Relaxed structures from a DFT study of an O vacancy in a stack of amorphous HfO2 between W(110) electrodes

They can include metastable forms and reference structures, such as a clean host or a free molecule. Learned potentials proposed many of the starting structures, and made any amorphous part.

A periodic cell (Hf52O104W80), relaxed in r2SCAN:
236
Lattice="10.3903 0 0 -0.9665 10.9352 0 0.1414 0.2053 28.308" pbc="T T T"
W 7.904 0.463 0.143
W 2.582 1.864 0.119
W -0.086 2.645 0.129
W 4.935 3.917 0.081
W 7.394 5.878 0.118
W 4.453 9.419 0.147
W 1.813 10.101 0.103
W 5.192 1.189 0.171
W 6.14 4.946 2.241
W 3.484 5.661 2.226
W 0.826 6.34 2.169
W 8.581 7.017 2.231
W 5.898 7.681 2.219
W 0.557 9.072 2.188
W 8.318 9.72 2.241
W 3.971 0.188 2.329
W 1.308 0.864 2.286
W 9.036 1.535 2.284
W 6.413 2.241 2.291
W 3.746 2.932 2.291
W 1.068 3.602 2.268
W 8.811 4.273 2.287
W 3.22 8.362 2.258
W 5.666 10.412 2.294
W 7.845 0.527 4.515
W 5.182 1.207 4.528
W 2.514 1.902 4.525
W -0.127 2.565 4.529
W 7.596 3.257 4.529
W 4.946 3.938 4.511
W 2.277 4.634 4.481
W -0.372 5.299 4.491
W 7.352 5.987 4.465
W 4.699 6.662 4.473
W 2.019 7.367 4.48
W -0.625 8.037 4.464
W 7.107 8.723 4.473
W 4.448 9.401 4.492
W 1.776 10.097 4.511
W -0.861 10.771 4.513
W 8.823 4.276 6.724
W 3.481 5.66 6.742
W 0.838 6.352 6.716
W 8.546 7.01 6.665
W 5.893 7.673 6.682
W 3.21 8.378 6.72
W 8.306 9.77 6.733
W 5.655 10.449 6.705
W 3.94 0.21 6.751
W 1.313 0.88 6.794
W 9.033 1.561 6.801
W 6.423 2.215 6.81
W 3.742 2.909 6.758
W 1.108 3.583 6.761
W 6.171 4.936 6.774
W 0.588 9.071 6.757
W 9.617 7.92 8.837
W 7.071 8.736 8.847
W 4.508 9.436 8.81
W 4.942 3.941 8.919
W 2.347 4.713 8.886
W -0.394 5.295 8.893
W 7.376 5.901 8.889
W 4.654 6.786 8.922
W 5.123 1.185 8.995
W -0.055 2.685 8.994
W 2.058 7.371 9.041
W 1.782 10.068 8.964
W -0.801 10.799 8.953
W 7.82 0.461 9.105
W 2.576 1.902 9.197
W 7.693 3.195 9.211
O 5.777 5.518 10.207
O 8.199 8.418 10.598
O 1.782 8.775 10.705
O 1.135 2.317 10.813
O 3.863 1.556 10.865
O 8.096 0.334 11.115
O 7.542 3.041 11.234
O -0.622 10.86 11.241
Hf -0.23 8.811 11.349
Hf 9.45 1.805 11.53
Hf 0.647 5.202 11.627
Hf 3.765 9.067 11.566
Hf 5.88 1.717 11.807
Hf 4.868 5.643 12.046
Hf 6.853 9.316 11.995
O 5.448 7.824 12.083
Hf 2.101 0.928 12.222
O 2.609 5.404 12.249
O -0.02 6.965 12.292
O 5.084 10.476 12.257
O 5.066 3.604 12.415
O 9.775 3.764 12.486
O 2.605 10.474 12.56
O 6.697 5.595 13.038
O 8.815 8.789 13.047
O 3.025 7.955 13.139
O 7.485 1.837 13.312
O 0.042 1.441 13.381
O 2.411 2.503 13.437
Hf 7.793 3.845 13.396
O 0.542 10.289 13.66
O 5.045 1.469 13.818
O 7.061 10.224 13.811
O 0.529 5.32 14.021
O 4.43 5.6 14.125
Hf 2.43 6.216 14.161
Hf 9.619 7.223 14.27
Hf 2.327 9.448 14.341
Hf 9.03 10.569 14.392
Hf 4.191 3.229 14.462
Hf 0.666 3.288 14.465
Hf 6.55 0.441 14.68
O 1.088 7.764 14.718
O 8.276 5.789 14.825
O 9.054 3.386 14.991
O 6.344 3.755 14.964
Hf 6.194 5.9 15.126
O 2.451 4.338 15.164
O 4.232 9.884 15.187
O 9.078 8.845 15.574
O 8.58 0.243 15.939
O 3.164 7.354 15.853
O 6.197 7.826 15.872
O 0.732 0.876 16.043
O 3.443 1.997 15.987
O 1.53 9.668 16.267
O -0.268 6.549 16.429
O 6.339 1.43 16.516
O 4.556 4.3 16.526
O 0.492 3.649 16.599
Hf 9.144 4.83 16.568
Hf 4.436 8.53 16.879
Hf 7.621 9.102 16.939
O 7.05 5.287 16.999
Hf 1.321 7.665 16.98
Hf 2.58 0.639 17.094
Hf 6.204 3.35 17.2
Hf 9.623 1.376 17.253
Hf 2.587 4.058 17.274
O 8.388 3.009 17.59
O 5.858 9.774 17.666
O 3.309 10.546 17.761
O 2.043 5.909 17.876
O 2.057 2.341 18.211
O 5.111 6.964 18.195
O 7.904 7.72 18.307
O 8.472 10.48 18.252
Hf 5.926 0.528 18.392
O 3.003 8.196 18.423
O 5.159 2.367 18.666
O 9.048 5.391 18.749
O 0.548 8.268 18.741
Hf 6.724 6.118 18.996
O 3.624 4.421 19.085
O 1.138 11.051 19.146
O 9.892 1.711 19.363
O 6.764 4.096 19.366
Hf 3.422 6.417 19.528
Hf 9.464 7.356 19.645
O 7.399 0.899 19.738
Hf 8.946 3.581 19.677
Hf 2.505 9.709 19.679
O 0.659 3.829 19.947
Hf 1.584 1.925 20.149
O 4.119 10.817 20.181
Hf 8.169 10.823 20.289
Hf 4.891 3.621 20.429
O 5.218 5.884 20.535
O 9.124 9.062 20.697
O 7.573 6.865 20.787
O 3.43 2.133 20.983
O 2.381 5.885 21.122
O 3.913 8.205 21.063
O -0.206 6.495 21.261
O 6.523 9.641 21.318
O 0.559 0.422 21.38
O 9.025 4.265 21.489
O 1.627 9.468 21.497
Hf 6.438 0.572 21.62
O 6.185 2.573 21.715
Hf 0.891 4.826 21.721
Hf 5.777 7.731 21.766
O 8.511 1.122 22.025
O 1.295 2.785 22.261
O 4.255 4.054 22.435
Hf -0.228 9.375 22.406
O 4.672 0.21 22.727
Hf 8.547 5.926 22.678
Hf 10.192 1.504 23.001
O 6.503 6.156 23.043
Hf 3.115 9.233 22.971
Hf 3.49 2.168 23.121
O 9.267 7.786 23.262
Hf 6 4.068 23.467
O 4.971 8.496 23.494
O 0.031 5.295 23.64
O 7.973 4.069 23.726
O 9.15 10.553 23.761
O 1.161 8.813 23.871
O 2.129 0.959 24.149
O 5.298 2.286 24.311
O 10.177 2.534 24.718
O 2.837 3.506 24.721
O 2.155 6.499 24.836
Hf 0.25 7.099 24.813
O 6.37 10.877 24.905
O 3.152 9.679 24.963
O 8.647 6.155 25.103
O 5.487 4.844 25.237
Hf 9.17 4.168 25.427
Hf 5.016 9.219 25.637
Hf 1.171 10.187 25.602
Hf 3.496 5.341 25.653
Hf 8.234 10.164 25.677
Hf 6.448 1.525 25.811
Hf 1.566 2.347 25.831
O 7.044 8.496 25.803
Hf 6.731 6.453 25.869
O -0.476 8.835 25.875
O 4.74 7.142 26
O 7.684 3.064 26.142
O 0.46 0.403 26.189
O 2.89 0.876 26.712
O 0.52 4.175 26.689
O 4.472 10.981 26.774
O 0.498 6.916 26.999
W 7.754 3.39 28.233
W 4.758 6.942 28.232
W -0.519 8.339 28.161
W 2.499 4.703 28.274
W -0.254 5.481 28.285
W 2.162 7.535 28.27
W 7.22 8.852 28.27
W -0.762 11.092 28.272

A periodic cell (Hf52O103W80), relaxed in HSE06:
235
Lattice="10.3903 0 0 -0.9665 10.9352 0 0.1414 0.2053 28.308" pbc="T T T"
W 7.9 0.457 0.135
W 2.568 1.848 0.12
W -0.11 2.639 0.117
W 4.921 3.907 0.098
W 7.396 5.868 0.129
W 1.802 10.103 0.114
W 5.172 1.176 0.195
W 4.448 9.417 0.172
W 6.125 4.928 2.239
W 3.477 5.645 2.227
W 0.818 6.323 2.163
W 8.572 6.993 2.233
W 5.892 7.663 2.221
W 0.551 9.052 2.185
W 8.314 9.7 2.238
W 3.963 0.168 2.331
W 1.302 0.847 2.28
W 9.026 1.51 2.273
W 6.405 2.217 2.287
W 3.734 2.915 2.294
W 1.054 3.583 2.259
W 8.8 4.249 2.281
W 3.21 8.343 2.262
W 5.658 10.392 2.302
W 7.843 0.499 4.504
W 5.174 1.178 4.526
W 2.509 1.871 4.511
W -0.128 2.537 4.511
W 7.585 3.232 4.498
W 4.937 3.911 4.506
W 2.269 4.61 4.469
W -0.378 5.273 4.47
W 7.344 5.967 4.453
W 4.694 6.637 4.476
W 2.021 7.34 4.478
W -0.626 8.013 4.458
W 7.103 8.696 4.458
W 4.442 9.372 4.487
W 1.769 10.069 4.51
W -0.863 10.743 4.498
W 8.531 6.99 6.631
W 3.94 0.167 6.737
W 1.104 3.543 6.715
W 8.802 4.247 6.669
W 3.473 5.624 6.747
W 0.839 6.327 6.684
W 5.886 7.645 6.675
W 3.206 8.348 6.74
W 0.589 9.036 6.749
W 8.311 9.73 6.712
W 5.664 10.395 6.684
W 1.316 0.838 6.791
W 9.035 1.523 6.756
W 6.413 2.197 6.788
W 3.732 2.888 6.756
W 6.158 4.912 6.778
W 9.936 5.254 8.749
W 9.609 7.872 8.823
W 7.075 8.697 8.833
W 4.518 9.401 8.82
W 5.197 1.135 8.884
W -0.05 2.648 8.94
W 2.299 4.72 8.87
W 7.321 5.87 8.859
W 4.634 6.685 8.938
W -0.823 10.756 8.917
W 7.84 0.443 9.035
W 4.82 3.868 9.002
W 1.814 10.083 9.036
W 7.74 3.178 9.135
W 2.044 7.34 9.066
W 2.583 1.787 9.163
O 5.79 5.457 10.253
O 4.413 2.187 10.503
O 8.201 8.327 10.569
O 1.784 8.741 10.734
O 1.153 2.306 10.778
O 8.008 0.427 11.114
O 7.619 2.994 11.181
O -0.734 10.839 11.235
Hf -0.237 8.798 11.299
Hf 9.472 1.824 11.435
Hf 0.481 5.287 11.363
Hf 3.757 9.014 11.546
Hf 6.108 1.577 11.711
Hf 6.892 9.367 11.903
Hf 1.995 0.877 12.182
Hf 5.423 5.773 12.212
O 5.536 7.839 12.166
O 5.079 10.414 12.173
O -0.064 6.949 12.336
O 9.765 3.875 12.429
O 2.61 10.535 12.514
O 5.582 3.729 12.64
O 1.889 4.984 12.738
O 8.782 8.845 12.957
O 2.911 7.935 13.195
O 0.139 1.514 13.326
O 7.62 1.746 13.331
O 7.175 5.827 13.271
O 2.552 2.44 13.353
Hf 7.734 3.722 13.39
O 0.502 10.253 13.61
O 5.217 1.448 13.732
O 7.02 10.167 13.808
Hf 0.756 3.484 14.087
O 4.52 5.794 14.09
Hf 9.504 7.293 14.194
Hf 2.391 6.231 14.3
Hf 2.287 9.517 14.293
Hf 8.978 10.618 14.324
Hf 4.212 3.024 14.506
Hf 6.622 0.423 14.739
O 0.275 5.483 14.689
O 9.096 3.56 14.871
O 0.985 7.769 14.851
O 6.444 3.887 15.11
O 2.482 4.29 15.127
O 4.217 9.871 15.123
Hf 6.312 6.003 15.243
O 9.035 8.907 15.446
O 8.385 6.246 15.572
O 3.501 1.519 15.725
O 8.652 0.479 15.789
O 6.211 7.905 15.925
O 3.157 7.244 16.103
O 0.8 0.581 16.167
O 1.674 9.606 16.293
O 0.564 3.238 16.423
O 4.355 3.804 16.528
Hf 9.598 4.823 16.49
O 6.341 1.472 16.552
Hf 4.532 8.615 16.79
Hf 1.248 7.763 17.037
Hf 2.604 0.54 17.092
Hf 9.718 1.488 17.139
Hf 7.859 9.059 17.067
Hf 2.45 4.068 17.244
O 6.369 5.456 17.171
O 1.073 5.7 17.215
Hf 6.202 3.399 17.259
O 6.01 9.919 17.439
O 8.461 3.2 17.468
O -0.518 8.128 17.831
O 3.451 10.228 17.888
O 2.188 2.323 18.179
O 8.476 10.592 18.223
Hf 5.994 0.503 18.39
O 4.799 7.384 18.494
O 9.002 5.476 18.582
O 7.493 7.837 18.562
O 5.15 2.338 18.715
O 2.124 7.961 18.913
O 3.49 4.731 18.994
Hf 6.425 6.228 19.029
O 1.228 11.023 19.183
O 9.888 1.809 19.301
O 6.718 4.157 19.364
Hf 8.928 3.701 19.577
Hf 9.25 7.345 19.629
O 7.428 0.914 19.729
O 0.682 3.91 19.841
Hf 2.609 9.773 19.836
Hf 3.351 6.566 19.905
Hf 1.55 1.963 20.122
O 4.22 10.875 20.227
Hf 8.207 10.895 20.258
Hf 4.83 3.589 20.413
O 9.199 9.117 20.605
O 5.166 5.949 20.66
O 7.576 6.836 20.837
O 3.388 2.177 20.964
O -0.141 6.561 21.126
O 3.903 8.28 21.149
O 0.56 0.457 21.331
O 9.015 4.354 21.401
O 2.424 5.844 21.439
O 6.57 9.667 21.371
O 6.161 2.612 21.628
O 1.644 9.567 21.579
Hf 6.495 0.63 21.663
Hf 0.813 4.832 21.716
Hf 5.815 7.815 21.871
O 8.541 1.167 22.016
O 1.212 2.812 22.172
O 4.275 4.029 22.428
Hf -0.239 9.369 22.407
O 4.695 0.256 22.747
Hf 8.524 5.939 22.678
Hf 10.238 1.491 23.022
O 6.505 6.227 23.092
Hf 3.102 9.299 23.074
Hf 3.519 2.177 23.165
O 9.263 7.781 23.221
Hf 5.991 4.097 23.491
O 4.955 8.541 23.541
O 0.011 5.328 23.585
O 7.966 4.095 23.68
O 9.129 10.527 23.729
O 1.138 8.816 23.897
O 2.072 0.995 24.093
O 5.333 2.303 24.286
O 10.16 2.566 24.697
O 2.847 3.49 24.717
Hf 0.227 7.102 24.832
O 2.116 6.49 24.885
O 6.353 10.881 24.918
O 3.133 9.712 25.013
O 8.638 6.151 25.084
O 5.47 4.87 25.232
Hf 9.134 4.167 25.45
Hf 3.484 5.354 25.684
Hf 5.008 9.221 25.716
Hf 1.131 10.166 25.673
Hf 8.2 10.18 25.713
Hf 1.544 2.349 25.839
O 7.019 8.501 25.803
Hf 6.451 1.516 25.859
Hf 6.722 6.47 25.895
O -0.511 8.825 25.888
O 4.726 7.141 26.016
O 7.616 3.12 26.125
O 0.445 0.411 26.162
O 2.866 0.88 26.698
O 0.491 4.168 26.686
O 4.448 10.99 26.798
O 0.477 6.912 27.015
W 7.745 3.371 28.233
W -0.531 8.331 28.161
W 2.484 4.683 28.281
W -0.265 5.467 28.284
W 4.746 6.934 28.255
W 2.155 7.532 28.276
W 7.21 8.848 28.287
W -0.768 11.082 28.274

A periodic cell (Hf52O103W80, net moment 1 μB), relaxed in HSE06:
235
Lattice="10.3903 0 0 -0.9665 10.9352 0 0.1414 0.2053 28.308" pbc="T T T"
W 2.558 1.838 0.131
W -0.119 2.635 0.124
W 4.905 3.896 0.103
W 7.381 5.855 0.14
W 1.792 10.092 0.122
W 7.886 0.446 0.151
W 5.164 1.165 0.192
W 4.435 9.409 0.166
W 6.106 4.921 2.246
W 3.457 5.637 2.232
W 0.799 6.315 2.168
W 8.552 6.988 2.242
W 5.873 7.656 2.225
W 0.531 9.045 2.19
W 8.294 9.692 2.246
W 3.945 0.16 2.336
W 1.282 0.838 2.288
W 9.007 1.502 2.279
W 6.385 2.211 2.292
W 3.716 2.908 2.299
W 1.035 3.576 2.264
W 8.781 4.242 2.289
W 3.193 8.335 2.268
W 5.64 10.384 2.302
W 7.819 0.493 4.512
W 5.151 1.173 4.53
W 2.485 1.867 4.517
W -0.152 2.532 4.52
W 7.563 3.227 4.506
W 4.913 3.905 4.511
W 2.244 4.606 4.476
W -0.402 5.269 4.479
W 7.321 5.963 4.463
W 4.672 6.632 4.482
W 1.994 7.338 4.485
W -0.651 8.009 4.468
W 7.08 8.692 4.467
W 4.419 9.368 4.493
W 1.744 10.066 4.516
W -0.888 10.739 4.507
W 3.91 0.166 6.744
W 1.074 3.538 6.728
W 8.777 4.244 6.677
W 3.442 5.62 6.746
W 0.807 6.327 6.695
W 8.504 6.99 6.651
W 5.857 7.643 6.684
W 3.172 8.348 6.735
W 8.28 9.726 6.729
W 5.635 10.393 6.692
W 1.283 0.834 6.8
W 9.006 1.521 6.77
W 6.384 2.192 6.798
W 3.7 2.881 6.758
W 6.133 4.905 6.781
W 0.558 9.036 6.76
W 9.913 5.26 8.759
W 4.49 9.4 8.822
W 5.154 1.132 8.9
W 2.254 4.712 8.871
W 7.291 5.872 8.863
W 4.604 6.697 8.91
W 9.581 7.877 8.857
W 7.049 8.702 8.863
W -0.849 10.758 8.935
W -0.084 2.646 8.968
W 4.784 3.867 8.992
W 1.775 10.082 9.038
W 7.81 0.443 9.054
W 7.712 3.179 9.148
W 2.017 7.347 9.065
W 2.544 1.788 9.172
O 5.698 5.448 10.212
O 4.327 2.198 10.498
O 8.199 8.39 10.603
O 1.782 8.771 10.727
O 1.112 2.301 10.806
O 7.98 0.444 11.11
O 7.573 3.019 11.147
O -0.762 10.843 11.261
Hf 0.379 5.273 11.409
Hf -0.237 8.805 11.351
Hf 9.423 1.839 11.512
Hf 3.778 9.117 11.547
Hf 6.046 1.666 11.708
Hf 6.93 9.432 11.972
Hf 1.969 0.905 12.235
Hf 5.515 5.877 12.185
O 5.536 7.944 12.183
O 5.097 10.512 12.332
O -0.038 6.964 12.382
O 9.732 3.844 12.489
O 2.6 10.559 12.517
O 5.479 3.742 12.59
O 1.857 4.934 12.681
O 7.338 5.742 12.688
O 8.779 8.845 13.033
O 2.93 7.918 13.073
O 7.552 1.833 13.276
O 0.102 1.487 13.378
O 2.506 2.436 13.443
Hf 7.671 3.852 13.414
O 0.524 10.226 13.618
O 5.091 1.545 13.78
O 7.11 10.298 13.833
O 4.52 5.695 14.044
Hf 0.701 3.486 14.21
Hf 2.354 6.238 14.153
Hf 9.444 7.271 14.258
Hf 2.293 9.433 14.281
Hf 4.257 3.3 14.358
Hf 9.059 10.609 14.442
Hf 6.553 0.474 14.61
O 0.212 5.483 14.72
O 1.017 7.753 14.809
O 9.007 3.489 14.903
O 6.337 3.857 15.04
O 2.503 4.378 15.109
O 4.183 9.951 15.127
O 8.073 6.117 15.159
O 9.098 8.853 15.602
Hf 5.805 6.028 15.788
O 3.248 7.336 15.8
O 6.133 8.05 15.861
O 8.706 0.309 15.998
O 0.864 0.631 16.082
O 3.478 2.129 16.137
O 1.739 9.613 16.275
O 0.509 3.474 16.438
Hf 9.223 4.853 16.415
O 6.377 1.371 16.497
O 4.603 4.406 16.563
Hf 4.359 8.718 16.817
Hf 1.364 7.633 16.951
Hf 7.636 9.181 16.971
Hf 2.666 0.587 17.128
Hf 6.288 3.284 17.15
O 7.119 5.181 17.129
Hf 2.565 3.876 17.167
Hf 9.857 1.442 17.285
O 8.468 3.007 17.55
O 2.008 5.818 17.693
O 5.148 6.743 17.808
O 5.866 9.718 17.799
O 3.426 10.511 17.795
O 1.805 2.21 18.131
O 7.884 7.715 18.273
O 8.513 10.514 18.297
Hf 6.034 0.534 18.446
O 3.038 8.131 18.435
O 5.232 2.372 18.642
O 0.499 8.22 18.617
O 9.125 5.422 18.697
O 3.525 4.263 19.043
Hf 6.736 6.099 18.987
O 1.312 11.042 19.18
O 9.901 1.733 19.417
Hf 3.358 6.258 19.356
O 6.83 4.102 19.466
Hf 8.99 3.627 19.641
Hf 9.45 7.367 19.624
O 7.441 0.927 19.813
Hf 2.66 9.671 19.768
O 0.711 3.829 19.926
Hf 1.605 1.904 20.169
O 4.193 10.869 20.209
Hf 8.202 10.846 20.318
Hf 4.906 3.586 20.417
O 5.152 5.95 20.361
O 9.146 9.07 20.694
O 7.564 6.872 20.75
O 3.453 2.13 20.985
O 2.347 5.936 20.972
O 3.943 8.33 21.11
O -0.202 6.531 21.251
O 0.601 0.421 21.379
O 6.552 9.648 21.355
O 9.1 4.294 21.468
O 1.649 9.461 21.511
Hf 6.488 0.585 21.696
O 6.176 2.57 21.725
Hf 0.888 4.844 21.686
Hf 5.779 7.777 21.774
O 8.556 1.116 22.09
O 1.311 2.8 22.242
O 4.277 4.078 22.395
Hf -0.212 9.343 22.414
O 4.692 0.212 22.747
Hf 8.561 5.925 22.673
Hf 10.265 1.485 23.037
O 6.497 6.13 22.954
Hf 3.126 9.242 23.008
Hf 3.508 2.185 23.14
O 9.264 7.777 23.276
Hf 6.015 4.081 23.464
O 4.981 8.484 23.518
O 0.048 5.319 23.613
O 7.985 4.081 23.708
O 9.179 10.524 23.764
O 1.165 8.795 23.888
O 2.112 0.98 24.135
O 5.306 2.299 24.308
O 10.186 2.549 24.724
O 2.85 3.502 24.721
Hf 0.245 7.084 24.831
O 2.149 6.484 24.863
O 6.362 10.868 24.928
O 3.151 9.677 24.985
O 8.64 6.135 25.097
O 5.49 4.874 25.214
Hf 9.15 4.151 25.451
Hf 1.16 10.168 25.636
Hf 3.504 5.344 25.673
Hf 5.008 9.207 25.684
Hf 8.228 10.156 25.695
Hf 6.433 1.512 25.839
Hf 1.57 2.343 25.846
O 7.034 8.494 25.844
Hf 6.736 6.454 25.909
O -0.482 8.818 25.897
O 4.74 7.131 26.028
O 7.638 3.082 26.134
O 0.457 0.392 26.184
O 2.872 0.857 26.72
O 0.514 4.175 26.713
O 4.454 10.976 26.791
O 0.485 6.9 27.025
W 7.736 3.364 28.233
W -0.533 8.323 28.165
W 2.466 4.665 28.276
W -0.28 5.465 28.292
W 4.732 6.927 28.257
W 2.146 7.527 28.283
W 7.2 8.838 28.283
W -0.783 11.079 28.273

A periodic cell (Hf52O103W80), relaxed in HSE06:
235
Lattice="10.3903 0 0 -0.9665 10.9352 0 0.1414 0.2053 28.308" pbc="T T T"
W 2.569 1.842 0.127
W -0.107 2.639 0.13
W 4.913 3.899 0.099
W 7.39 5.856 0.135
W 1.801 10.098 0.118
W 7.892 0.445 0.152
W 5.175 1.169 0.19
W 4.441 9.414 0.165
W 6.121 4.926 2.244
W 3.47 5.642 2.229
W 0.81 6.321 2.165
W 8.565 6.994 2.237
W 5.885 7.661 2.22
W 0.543 9.051 2.186
W 8.306 9.698 2.243
W 3.957 0.167 2.332
W 1.294 0.843 2.284
W 9.02 1.511 2.281
W 6.398 2.218 2.289
W 3.729 2.915 2.294
W 1.049 3.582 2.264
W 8.794 4.25 2.289
W 3.204 8.34 2.263
W 5.655 10.39 2.297
W 7.835 0.501 4.506
W 5.167 1.181 4.522
W 2.496 1.876 4.515
W -0.138 2.537 4.516
W 7.582 3.235 4.509
W 4.931 3.91 4.506
W 2.258 4.613 4.471
W -0.385 5.274 4.482
W 7.336 5.968 4.459
W 4.687 6.636 4.475
W 2.005 7.345 4.478
W -0.639 8.015 4.462
W 7.098 8.696 4.461
W 4.434 9.374 4.485
W 1.758 10.075 4.509
W -0.874 10.747 4.501
W 3.921 0.174 6.738
W 3.717 2.887 6.747
W 1.089 3.554 6.738
W 8.807 4.251 6.685
W 3.466 5.629 6.725
W 0.821 6.333 6.696
W 8.527 6.988 6.657
W 5.874 7.644 6.676
W 3.186 8.357 6.713
W 0.57 9.048 6.747
W 8.294 9.735 6.722
W 5.65 10.4 6.677
W 1.295 0.847 6.796
W 9.022 1.531 6.771
W 6.401 2.195 6.793
W 6.158 4.907 6.775
W 2.274 4.697 8.84
W 9.965 5.272 8.824
W 9.597 7.889 8.838
W 7.065 8.72 8.848
W 4.51 9.407 8.792
W 5.17 1.132 8.888
W 7.327 5.871 8.863
W 4.633 6.718 8.865
W -0.838 10.773 8.932
W -0.065 2.655 8.986
W 4.806 3.866 8.967
W 2.039 7.368 9.01
W 1.781 10.092 9.017
W 7.819 0.437 9.067
W 2.558 1.795 9.166
W 7.734 3.185 9.152
O 5.681 5.461 10.177
O 4.355 2.204 10.478
O 8.216 8.38 10.579
O 1.795 8.745 10.691
O 1.107 2.306 10.812
O 7.985 0.439 11.111
O 7.574 2.999 11.101
Hf -0.233 8.804 11.333
O -0.759 10.842 11.251
Hf 3.784 9.12 11.52
Hf 9.402 1.858 11.559
Hf 0.481 5.226 11.58
Hf 6.054 1.686 11.731
Hf 6.921 9.39 11.945
O 5.54 7.895 12.114
Hf 1.933 0.893 12.217
O 2.356 5.308 12.202
Hf 5.503 5.804 12.171
O -0.004 7.006 12.322
O 5.089 10.494 12.277
O 9.755 3.745 12.541
O 2.572 10.569 12.467
O 5.459 3.697 12.587
O 7.326 5.662 12.605
O 8.792 8.812 13.037
O 3.036 7.991 13.098
O 7.567 1.883 13.299
O 0.079 1.409 13.399
O 2.453 2.471 13.386
Hf 7.706 3.923 13.601
O 0.524 10.214 13.644
O 5.087 1.489 13.753
O 7.076 10.277 13.783
O 4.547 5.643 14.049
Hf 2.444 6.183 14.001
O 0.479 5.343 14.099
Hf 4.227 3.223 14.33
Hf 9.582 7.166 14.276
Hf 2.31 9.461 14.25
Hf 0.667 3.338 14.396
Hf 9.017 10.501 14.409
Hf 6.587 0.495 14.638
O 1.138 7.705 14.759
O 8.304 5.781 14.929
O 9.072 3.355 15.056
O 6.26 3.753 15.09
O 2.519 4.356 15.088
O 4.195 9.985 15.13
O 9.058 8.792 15.605
O 8.603 0.214 15.943
Hf 5.388 6.114 15.927
O 3.418 7.177 15.851
O 6.071 8.024 15.915
O 0.789 0.679 16.139
O 3.45 2.079 16.051
O 1.864 9.54 16.285
O 6.394 1.392 16.535
O 0.533 3.635 16.538
Hf 9.16 4.894 16.541
O 4.525 4.403 16.696
Hf 1.256 7.502 16.895
Hf 4.191 8.827 16.856
Hf 7.542 9.094 16.942
Hf 2.636 0.612 17.125
O 7.008 5.302 17.06
Hf 6.261 3.33 17.174
Hf 2.55 3.961 17.234
Hf 9.663 1.351 17.262
O 8.392 2.994 17.619
O 2.021 5.864 17.812
O 5.775 9.717 17.786
O 3.395 10.614 17.844
O 5.035 6.785 17.969
O 1.997 2.27 18.192
O 7.805 7.714 18.316
O 8.349 10.51 18.282
Hf 6.061 0.572 18.468
O 0.325 8.185 18.454
O 2.959 8.216 18.527
O 5.186 2.378 18.648
O 9.026 5.392 18.729
Hf 6.681 6.106 19.017
O 3.513 4.353 19.139
O 1.223 11.018 19.171
O 9.926 1.699 19.363
O 6.759 4.111 19.434
Hf 3.356 6.367 19.474
Hf 9.403 7.355 19.613
Hf 8.948 3.574 19.673
O 7.457 1.015 19.843
Hf 2.662 9.764 19.799
O 0.654 3.817 19.94
Hf 1.592 1.907 20.163
O 4.235 10.903 20.238
Hf 8.191 10.846 20.331
Hf 4.868 3.577 20.42
O 5.156 5.995 20.464
O 9.154 9.075 20.674
O 7.55 6.88 20.784
O 3.447 2.096 20.995
O 2.331 5.957 21.084
O 3.935 8.332 21.124
O -0.225 6.517 21.234
O 6.56 9.675 21.35
O 0.587 0.418 21.385
O 9.041 4.288 21.479
O 1.645 9.48 21.525
Hf 6.501 0.614 21.731
Hf 0.866 4.845 21.699
O 6.183 2.596 21.751
Hf 5.782 7.778 21.787
O 8.569 1.131 22.105
O 1.313 2.799 22.244
O 4.251 4.059 22.411
Hf -0.217 9.343 22.407
Hf 8.544 5.929 22.675
O 4.689 0.216 22.764
O 6.489 6.15 23
Hf 3.123 9.243 23.018
Hf 10.283 1.479 23.053
Hf 3.499 2.18 23.143
O 9.264 7.776 23.27
Hf 6 4.084 23.464
O 4.98 8.5 23.53
O 0.032 5.316 23.615
O 7.967 4.093 23.734
O 9.176 10.512 23.769
O 1.159 8.799 23.889
O 2.09 0.978 24.135
O 5.303 2.3 24.316
O 10.184 2.558 24.73
O 2.844 3.499 24.731
Hf 0.24 7.087 24.828
O 2.142 6.484 24.864
O 6.361 10.872 24.922
O 3.141 9.674 24.996
O 8.645 6.148 25.108
O 5.481 4.864 25.229
Hf 9.149 4.16 25.454
Hf 1.151 10.171 25.631
Hf 3.498 5.342 25.671
Hf 5.006 9.209 25.682
Hf 8.224 10.155 25.694
Hf 6.434 1.516 25.837
O 7.032 8.495 25.845
Hf 1.564 2.347 25.853
Hf 6.73 6.451 25.9
O -0.485 8.819 25.901
O 4.738 7.133 26.026
O 7.658 3.066 26.148
O 0.451 0.394 26.187
O 2.87 0.86 26.716
O 0.519 4.18 26.716
O 4.455 10.979 26.789
O 0.493 6.905 27.026
W 7.744 3.37 28.237
W -0.526 8.328 28.164
W 2.475 4.671 28.277
W -0.271 5.47 28.292
W 4.74 6.931 28.255
W 2.155 7.53 28.282
W 7.206 8.841 28.279
W -0.776 11.083 28.274
